Relaxed point defects in LiBiMgO4 (P4122)

Each is one defect in a periodic cell, named by the atoms that it adds and removes. Nearby atoms may have rearranged, and its site needn't be the most stable one. Unless it was free, the lattice is the bulk crystal's, which may come from another functional.

One O vacancy (Bi16Li16Mg16O63), relaxed in r2SCAN+rVV10:
111
Lattice="6.1842 6.1842 -8.701 6.1842 -6.1842 -8.701 -6.1842 -6.1842 -8.701" pbc="T T T"
Li 4.913 -6.163 -24.002
O 4.335 -3.186 -21.868
O 4.406 -6.061 -21.791
Mg 4.738 -4.621 -20.494
O 2.928 -7.816 -19.633
Bi 7.588 -3.044 -19.561
O 2.968 -1.637 -19.645
O 2.956 -4.549 -19.549
O 6.311 -4.613 -19.449
Mg 4.607 -1.58 -18.495
Mg 10.756 -1.558 -18.496
O 1.563 -9.381 -17.464
O 1.623 -3.214 -17.454
O 1.576 -6.175 -17.39
O 4.621 -6.149 -17.424
Li 0.013 -4.982 -17.38
Li 6.203 -4.98 -17.398
Bi 3.088 -4.833 -17.416
O 7.86 -3.153 -17.45
O 4.548 -3.223 -17.34
Mg 1.669 -7.787 -16.262
Mg 1.556 -1.538 -16.324
Mg 7.725 -1.521 -16.276
Li 4.59 -0.169 -15.366
O -0.028 -10.817 -15.272
Bi -1.311 -9.263 -15.279
Li 5.014 -6.253 -15.271
O 3.218 -4.572 -15.309
O 6.169 -4.621 -15.288
O 3.154 1.409 -15.314
O 3.346 -7.992 -15.171
Li -1.213 -6.187 -15.215
O -0.028 -4.608 -15.224
Bi -1.34 -3.07 -15.22
Bi 4.824 -3.119 -15.22
O 3.194 -1.638 -15.164
O -0.049 -1.513 -15.181
O 6.079 -1.527 -15.211
O 0.023 -7.751 -15.149
O 9.389 -1.621 -15.137
Mg 1.587 1.567 -14.152
Mg 1.595 -4.61 -14.135
Mg 8.769 1.565 -13.523
Bi 3.169 -7.591 -13.115
Li 0.073 -7.362 -13.073
O -1.546 -6.257 -13.052
O 1.63 -6.249 -13.088
O 4.634 -6.187 -13.114
O 4.523 -2.959 -13.121
O -1.623 -2.936 -13.1
Bi 3.062 -1.329 -13.057
Li -0.06 -1.126 -13.059
Li 6.153 -1.131 -13.11
O 4.585 0.012 -13.098
O 7.74 -0.025 -13.054
O 1.628 -9.175 -12.968
O 1.609 -2.952 -12.994
O 7.769 -2.998 -12.983
Bi 9.221 -1.415 -13.03
O 1.523 -0.015 -12.99
Mg -1.638 -4.616 -11.973
Mg 4.564 -4.613 -11.977
Mg 4.627 1.591 -11.935
O 2.944 -7.731 -10.957
Li 1.29 -6.177 -11.036
O 0.033 -4.637 -10.963
O 0.01 -7.756 -10.946
Bi 1.306 -3.058 -10.899
Bi 7.477 -3.1 -10.858
O 2.931 -1.597 -10.947
O -0.023 -1.531 -10.91
O 6.181 -1.546 -10.931
O -3.277 -4.557 -10.813
O 6.152 -4.623 -10.844
O 2.911 -4.54 -10.824
Li 1.267 0 -10.827
Li 7.383 -0.013 -10.848
O 6.221 1.557 -10.798
O 3.006 1.661 -10.777
Bi 7.493 3.13 -10.845
Mg 4.587 -1.546 -9.805
Mg -1.613 -1.632 -9.748
Li -0.128 -5.042 -9.077
O -4.645 -6.165 -8.795
O 1.566 -3.196 -8.778
O -1.592 -6.17 -8.686
O 1.47 -6.09 -8.678
O 4.554 -6.144 -8.676
Li 6.154 -5.008 -8.747
Bi -3.13 -4.807 -8.672
Bi 3.032 -4.807 -8.719
O -1.625 -3.299 -8.687
O 4.521 -3.188 -8.665
O 1.599 0.046 -8.722
O 4.63 0.037 -8.657
Bi 3.111 1.381 -8.682
O 4.588 2.988 -8.619
Mg 1.623 -1.547 -7.601
O 3.246 -4.517 -6.65
O 3.236 1.639 -6.57
Bi -1.059 -3.266 -6.463
O 3.28 -1.593 -6.452
O 0.055 -1.52 -6.494
Mg 1.566 1.556 -5.449
Li 0.008 -1.184 -4.405
O 1.59 -2.97 -4.26
O -1.572 -2.934 -4.306
Bi 3.079 -1.36 -4.343
O 1.579 -0.015 -4.301
O 0.014 -1.517 -2.164
Li 1.22 0.029 -2.162
